Relaxed structures: I41/amd Sn(100) on Pbcn FeAl3Si2(110)

9 cells of Sn(100) on 2 of FeAl3Si2(110), with [001] along [001]; the film is strained by −1.8% and −2.9% in the plane and +1.8% along its normal. The learned potential PET-MAD placed the film on the substrate, for up to three pairs of terminations. DFT then relaxed up to 6 Å on each side of the interface, with the rest of the substrate held and the rest of the film rigid, and the same atoms of each slab alone.

The interface (Al72Fe24Si48Sn72), relaxed in r2SCAN+rVV10:
216
Lattice="0 9.3819 0 -17.0064 0 0 0 0 36" pbc="T T F"
Si -16.285 6.118 6.543
Si -7.781 6.118 6.543
Si -12.037 7.956 6.54
Si -3.534 7.956 6.54
Al -11.849 1.399 6.604
Al -3.346 1.399 6.604
Si -9.312 1.514 6.617
Si -0.808 1.514 6.617
Si -13.564 3.182 6.616
Si -5.061 3.182 6.616
Al -16.101 3.298 6.605
Al -7.598 3.298 6.605
Al -13.658 6.022 6.562
Al -5.155 6.022 6.562
Al -9.412 8.05 6.564
Al -0.909 8.05 6.564
Al -10.693 6.05 7.821
Al -2.19 6.05 7.821
Al -14.941 8.019 7.822
Al -6.438 8.019 7.822
Si -14.853 1.508 8.095
Si -6.35 1.508 8.095
Si -10.602 3.183 8.1
Si -2.099 3.183 8.1
Al -8.559 0.022 8.684
Al -0.056 0.022 8.684
Al -16.993 4.706 8.667
Al -12.816 4.669 8.688
Al -8.49 4.706 8.667
Al -4.313 4.669 8.688
Al -12.737 9.364 8.664
Al -4.234 9.364 8.664
Fe -12.727 2.341 8.849
Fe -4.224 2.341 8.849
Fe -12.815 7.031 8.769
Fe -8.562 7.041 8.767
Fe -4.311 7.031 8.769
Fe -0.059 7.041 8.767
Fe -16.979 2.348 8.852
Fe -8.476 2.348 8.852
Si -14.937 6.136 9.49
Si -6.434 6.136 9.49
Si -10.681 7.935 9.488
Si -2.178 7.935 9.488
Al -10.629 1.257 9.773
Al -2.126 1.257 9.773
Al -14.883 3.434 9.771
Al -6.38 3.434 9.771
Al -16.04 1.265 10.904
Al -7.537 1.265 10.904
Si -13.453 1.467 10.921
Si -4.95 1.467 10.921
Si -9.201 3.229 10.923
Si -0.698 3.229 10.923
Al -11.786 3.432 10.902
Al -3.283 3.432 10.902
Al -9.482 5.954 10.852
Al -0.979 5.954 10.852
Si -12.075 6.157 10.854
Si -3.572 6.157 10.854
Si -16.328 7.921 10.854
Si -7.825 7.921 10.854
Al -13.737 8.122 10.853
Al -5.234 8.122 10.853
Al -14.912 5.972 12.053
Al -6.409 5.972 12.053
Al -10.66 8.101 12.053
Al -2.157 8.101 12.053
Si -10.595 1.449 12.316
Si -2.092 1.449 12.316
Si -14.847 3.242 12.316
Si -6.344 3.242 12.316
Al -16.982 0.001 13.018
Al -12.763 0.002 13.026
Al -8.482 0.004 13.018
Al -4.274 0.004 13.017
Al -12.736 4.69 13.017
Al -8.526 4.69 13.019
Al -4.243 4.692 13.017
Al -0.012 4.689 13.018
Fe -12.805 7.036 12.967
Fe -8.553 7.036 12.967
Fe -4.302 7.036 12.967
Fe -0.05 7.036 12.967
Fe -16.957 2.345 13.073
Fe -12.706 2.345 13.083
Fe -4.208 2.348 13.071
Fe -8.459 2.35 13.082
Si -10.669 6.188 13.737
Si -2.165 6.174 13.725
Si -14.911 7.891 13.732
Si -6.415 7.882 13.725
Al -14.847 1.312 14.014
Al -6.353 1.327 14.013
Al -10.61 3.37 14.017
Al -2.104 3.392 14.002
Si -16.315 6.155 15.109
Si -7.838 6.151 15.115
Si -12.08 7.919 15.137
Si -3.58 7.927 15.106
Al -0.96 8.134 15.118
Al -9.449 8.16 15.144
Al -3.311 1.25 15.192
Si -9.174 1.469 15.21
Si -0.69 1.463 15.179
Si -13.418 3.235 15.215
Si -4.92 3.259 15.213
Al -16.047 3.462 15.211
Al -7.567 3.487 15.237
Al -13.695 5.916 15.151
Al -5.187 5.907 15.165
Al -11.83 1.21 15.256
Al -10.639 5.935 16.292
Al -2.159 5.929 16.289
Al -14.862 8.104 16.305
Al -6.416 8.089 16.266
Si -14.81 1.429 16.581
Si -6.349 1.471 16.562
Si -10.574 3.255 16.584
Si -2.099 3.302 16.57
Fe -0.033 7.055 17.149
Fe -16.975 2.372 17.233
Fe -12.771 7.01 17.195
Fe -4.293 7.04 17.155
Fe -8.535 7.065 17.159
Al -16.862 0.035 17.312
Fe -12.693 2.328 17.304
Fe -4.219 2.342 17.261
Fe -8.46 2.37 17.272
Al -8.318 0.032 17.44
Al -12.65 4.668 17.424
Al -4.427 9.38 17.374
Al -0.08 4.716 17.451
Al -8.648 4.719 17.556
Al -4.082 4.692 17.584
Al -12.924 9.359 17.62
Si -2.148 7.994 17.705
Si -10.61 7.996 17.753
Si -14.879 6.114 17.872
Si -6.375 6.113 17.862
Al -2.144 1.244 17.955
Al -10.592 1.245 18.074
Al -6.362 3.414 18.136
Al -14.867 3.336 18.161
Sn -4.424 7.38 19.739
Sn -0.042 7.415 19.683
Sn -0.21 2.258 19.769
Sn -12.161 6.799 19.823
Sn -8.326 7.267 19.755
Sn -4.242 2.066 19.877
Sn -8.437 2.267 19.908
Sn -12.208 2.788 19.891
Sn -6.43 0.136 20.606
Sn -14.576 5.063 20.621
Sn -9.948 4.79 20.695
Sn -14.487 8.395 20.676
Sn -6.599 4.843 20.822
Sn -3.558 4.793 20.793
Sn -10.625 9.325 20.85
Sn -2.091 9.339 20.802
Sn -14.677 1.86 20.969
Sn -0.671 4.868 21.041
Sn -6.467 0.176 23.487
Sn -12.152 0.337 23.534
Sn -0.724 0.268 23.529
Sn -9.363 5.255 23.547
Sn -6.498 6.498 23.538
Sn -9.307 8.397 23.517
Sn -14.944 8.492 23.542
Sn -9.275 2.124 23.607
Sn -3.638 2.118 23.587
Sn -6.451 3.32 23.561
Sn -0.869 3.353 23.638
Sn -12.09 3.453 23.581
Sn -14.892 5.393 23.578
Sn -3.645 5.354 23.627
Sn -12.117 6.596 23.626
Sn -0.775 6.56 23.639
Sn -3.596 8.426 23.563
Sn -14.994 2.357 23.712
Sn -12.119 0.605 26.574
Sn -6.45 0.605 26.574
Sn -0.781 0.605 26.574
Sn -14.954 1.796 26.575
Sn -9.285 1.796 26.575
Sn -3.616 1.796 26.575
Sn -12.119 3.732 26.574
Sn -6.45 3.732 26.574
Sn -0.781 3.732 26.574
Sn -14.954 4.923 26.575
Sn -9.285 4.923 26.575
Sn -3.616 4.923 26.575
Sn -12.119 6.859 26.574
Sn -6.45 6.859 26.574
Sn -0.781 6.859 26.574
Sn -14.954 8.05 26.575
Sn -9.285 8.05 26.575
Sn -3.616 8.05 26.575
Sn -14.957 2.167 29.548
Sn -9.288 2.167 29.548
Sn -3.619 2.167 29.548
Sn -14.957 5.294 29.548
Sn -9.288 5.294 29.548
Sn -3.619 5.294 29.548
Sn -14.957 8.421 29.548
Sn -9.288 8.421 29.548
Sn -3.619 8.421 29.548
Sn -12.123 0.248 29.551
Sn -6.454 0.248 29.551
Sn -0.785 0.248 29.551
Sn -12.123 3.375 29.551
Sn -6.454 3.375 29.551
Sn -0.785 3.375 29.551
Sn -12.123 6.502 29.551
Sn -6.454 6.502 29.551
Sn -0.785 6.502 29.551

The strained slab of I41/amd Sn(100) alone (Sn72), relaxed in r2SCAN+rVV10:
72
Lattice="0 9.3819 0 -17.0064 0 0 0 0 22.4" pbc="T T F"
Sn -12.13 0.686 6.822
Sn -6.461 0.686 6.823
Sn -0.792 0.686 6.824
Sn -14.964 1.764 6.82
Sn -9.295 1.763 6.82
Sn -3.626 1.764 6.819
Sn -12.13 3.813 6.822
Sn -6.461 3.813 6.823
Sn -0.792 3.814 6.823
Sn -14.964 4.891 6.82
Sn -9.295 4.891 6.82
Sn -3.626 4.891 6.819
Sn -12.13 6.941 6.822
Sn -6.461 6.941 6.823
Sn -0.792 6.941 6.823
Sn -14.964 8.019 6.82
Sn -9.295 8.018 6.82
Sn -3.627 8.018 6.819
Sn -12.129 0.387 9.73
Sn -6.46 0.386 9.731
Sn -0.791 0.386 9.731
Sn -14.964 2.054 9.729
Sn -9.295 2.054 9.73
Sn -3.626 2.054 9.728
Sn -12.129 3.514 9.73
Sn -6.46 3.513 9.731
Sn -0.791 3.514 9.73
Sn -14.964 5.182 9.729
Sn -9.295 5.182 9.729
Sn -3.625 5.181 9.729
Sn -12.129 6.641 9.73
Sn -6.46 6.64 9.731
Sn -0.791 6.641 9.73
Sn -14.964 8.309 9.729
Sn -9.295 8.309 9.729
Sn -3.626 8.308 9.728
Sn -12.126 0.625 12.691
Sn -6.457 0.625 12.691
Sn -0.788 0.625 12.691
Sn -14.961 1.816 12.691
Sn -9.292 1.816 12.691
Sn -3.623 1.816 12.691
Sn -12.126 3.752 12.691
Sn -6.457 3.752 12.691
Sn -0.788 3.752 12.691
Sn -14.961 4.944 12.691
Sn -9.292 4.944 12.691
Sn -3.623 4.944 12.691
Sn -12.126 6.88 12.691
Sn -6.457 6.88 12.691
Sn -0.788 6.88 12.691
Sn -14.961 8.071 12.691
Sn -9.292 8.071 12.691
Sn -3.623 8.071 12.691
Sn -12.13 0.268 15.668
Sn -6.461 0.268 15.668
Sn -0.792 0.268 15.668
Sn -14.964 2.187 15.664
Sn -9.295 2.187 15.664
Sn -3.627 2.187 15.664
Sn -12.13 3.396 15.668
Sn -6.461 3.396 15.668
Sn -0.792 3.396 15.668
Sn -14.964 5.315 15.664
Sn -9.295 5.315 15.664
Sn -3.627 5.315 15.664
Sn -12.13 6.523 15.668
Sn -6.461 6.523 15.668
Sn -0.792 6.523 15.668
Sn -14.964 8.442 15.664
Sn -9.295 8.442 15.664
Sn -3.627 8.442 15.664

The interface (Al72Fe24Si48Sn72), relaxed in r2SCAN+rVV10:
216
Lattice="0 9.3819 0 -17.0064 0 0 0 0 36" pbc="T T F"
Al -14.911 6.083 6.556
Al -6.407 6.083 6.556
Al -10.657 8.009 6.577
Al -2.154 8.009 6.577
Si -10.649 1.518 6.942
Si -2.146 1.518 6.942
Si -14.901 3.166 6.939
Si -6.398 3.166 6.939
Al -16.973 0.019 7.134
Al -8.47 0.019 7.134
Al -12.731 4.673 7.138
Al -4.228 4.673 7.138
Al -8.575 4.706 7.176
Al -0.072 4.706 7.176
Al -12.833 9.37 7.17
Al -4.33 9.37 7.17
Fe -12.815 7.021 7.447
Fe -4.311 7.021 7.447
Fe -8.561 7.054 7.448
Fe -0.058 7.054 7.448
Fe -12.744 2.338 7.562
Fe -4.241 2.338 7.562
Fe -16.991 2.356 7.563
Fe -8.488 2.356 7.563
Si -10.694 6.098 8.075
Si -2.191 6.098 8.075
Si -14.942 7.972 8.082
Si -6.439 7.972 8.082
Al -14.88 1.182 8.391
Al -6.377 1.182 8.391
Al -10.63 3.51 8.385
Al -2.126 3.51 8.385
Al -13.729 5.915 9.433
Al -5.226 5.915 9.433
Al -9.482 8.165 9.434
Al -0.978 8.165 9.434
Al -11.799 1.233 9.5
Al -3.296 1.233 9.5
Al -16.045 3.463 9.501
Al -7.542 3.463 9.501
Si -16.344 6.174 9.454
Si -7.841 6.174 9.454
Si -12.091 7.907 9.456
Si -3.588 7.907 9.456
Si -9.205 1.49 9.551
Si -0.702 1.49 9.551
Si -13.455 3.21 9.553
Si -4.952 3.21 9.553
Al -10.652 6.001 10.636
Al -2.149 6.001 10.636
Al -14.904 8.075 10.643
Al -6.401 8.075 10.643
Si -14.857 1.498 10.927
Si -6.354 1.498 10.927
Si -10.606 3.19 10.926
Si -2.103 3.19 10.926
Al -12.758 0 11.624
Al -8.506 0 11.624
Al -4.255 0 11.624
Al -0.003 0 11.624
Al -12.758 4.691 11.624
Al -8.506 4.691 11.624
Al -4.255 4.691 11.624
Al -0.003 4.691 11.624
Fe -12.807 7.036 11.575
Fe -8.555 7.036 11.575
Fe -4.303 7.036 11.575
Fe -0.052 7.036 11.575
Fe -16.961 2.345 11.672
Fe -12.709 2.345 11.672
Fe -8.458 2.345 11.672
Fe -4.206 2.345 11.672
Si -14.919 6.14 12.323
Si -6.416 6.14 12.323
Si -10.667 7.933 12.323
Si -2.164 7.933 12.323
Al -10.602 1.281 12.587
Al -2.099 1.281 12.587
Al -14.854 3.41 12.587
Al -6.351 3.41 12.587
Al -9.494 5.97 13.696
Al -0.974 5.975 13.71
Si -12.066 6.139 13.697
Si -3.547 6.146 13.702
Si -16.32 7.945 13.713
Si -7.809 7.932 13.695
Al -13.743 8.103 13.704
Al -5.238 8.097 13.7
Al -16.037 1.275 13.782
Al -7.527 1.268 13.774
Si -13.445 1.46 13.794
Si -4.939 1.477 13.793
Si -9.197 3.215 13.793
Si -0.687 3.234 13.796
Al -11.783 3.418 13.776
Al -3.269 3.425 13.777
Al -6.41 5.93 14.845
Al -14.912 5.938 14.86
Al -10.657 8.135 14.862
Al -2.147 8.138 14.875
Si -10.584 1.454 15.199
Si -2.084 1.472 15.205
Si -14.836 3.189 15.23
Si -6.336 3.197 15.215
Al -4.273 0.009 15.842
Al -12.774 4.696 15.846
Al -8.496 4.671 15.83
Al -4.272 4.71 15.84
Fe -12.812 7.038 15.805
Fe -8.557 7.013 15.777
Fe -4.312 7.047 15.805
Fe -0.052 7.041 15.827
Al -16.994 0.012 15.882
Al -12.77 0.002 15.86
Al -16.996 4.691 15.864
Al -8.486 9.368 15.853
Fe -12.698 2.335 15.956
Fe -8.44 2.337 15.995
Fe -16.937 2.359 15.971
Fe -4.212 2.352 15.974
Si -10.663 6.146 16.497
Si -2.16 6.167 16.542
Si -14.917 7.906 16.523
Si -6.426 7.886 16.506
Al -10.605 3.382 16.913
Al -2.117 3.415 16.92
Al -6.338 1.292 17.015
Al -14.834 1.28 17.086
Si -16.25 6.151 17.901
Si -7.749 6.175 17.856
Si -11.95 7.837 17.893
Si -3.433 7.88 17.856
Al -9.467 8.053 17.909
Al -3.297 1.197 18.021
Si -9.274 1.292 17.964
Si -0.734 1.443 17.987
Si -13.398 3.387 17.967
Si -4.911 3.446 17.982
Al -13.709 5.997 17.99
Al -5.213 6.025 17.989
Al -0.94 8.085 18.012
Al -11.831 1.192 18.06
Al -7.609 3.548 18.082
Al -16.011 3.551 18.066
Sn -6.227 9.301 19.559
Sn -14.822 0.601 20.064
Sn -3.413 3.829 20.238
Sn -0.609 5.957 20.339
Sn -12.003 6.262 20.337
Sn -12.071 3.088 20.382
Sn -9.226 3.937 20.398
Sn -0.646 2.706 20.462
Sn -8.971 6.968 20.473
Sn -3.603 6.982 20.465
Sn -8.933 0.716 20.597
Sn -3.56 0.683 20.721
Sn -6.301 2.888 20.701
Sn -0.631 9.02 20.71
Sn -11.954 9.294 20.738
Sn -6.298 5.957 20.82
Sn -14.858 6.957 20.761
Sn -14.897 3.729 20.872
Sn -14.816 1.209 23.3
Sn -9.207 4.332 23.45
Sn -12.013 2.428 23.499
Sn -3.464 4.31 23.484
Sn -11.979 5.584 23.539
Sn -9.178 1.202 23.572
Sn -3.491 1.216 23.576
Sn -6.342 2.312 23.62
Sn -0.648 2.364 23.556
Sn -6.324 5.394 23.647
Sn -0.685 5.502 23.565
Sn -3.493 7.427 23.596
Sn -14.825 7.536 23.626
Sn -9.149 7.455 23.555
Sn -6.317 8.629 23.552
Sn -0.675 8.589 23.601
Sn -11.982 8.662 23.626
Sn -14.838 4.455 23.659
Sn -14.827 0.818 26.557
Sn -9.159 0.818 26.557
Sn -3.49 0.818 26.557
Sn -11.993 2.754 26.557
Sn -6.324 2.754 26.557
Sn -0.655 2.754 26.557
Sn -14.827 3.945 26.557
Sn -9.159 3.945 26.557
Sn -3.49 3.945 26.557
Sn -11.993 5.881 26.557
Sn -6.324 5.881 26.557
Sn -0.655 5.881 26.557
Sn -14.827 7.072 26.557
Sn -9.159 7.072 26.557
Sn -3.49 7.072 26.557
Sn -11.993 9.008 26.557
Sn -6.324 9.008 26.557
Sn -0.655 9.008 26.557
Sn -14.831 1.189 29.531
Sn -9.162 1.189 29.531
Sn -3.493 1.189 29.531
Sn -11.996 2.397 29.534
Sn -6.328 2.397 29.534
Sn -0.659 2.397 29.534
Sn -14.831 4.316 29.531
Sn -9.162 4.316 29.531
Sn -3.493 4.316 29.531
Sn -11.996 5.524 29.534
Sn -6.328 5.524 29.534
Sn -0.659 5.524 29.534
Sn -14.831 7.443 29.531
Sn -9.162 7.443 29.531
Sn -3.493 7.443 29.531
Sn -11.996 8.652 29.534
Sn -6.328 8.652 29.534
Sn -0.659 8.652 29.534
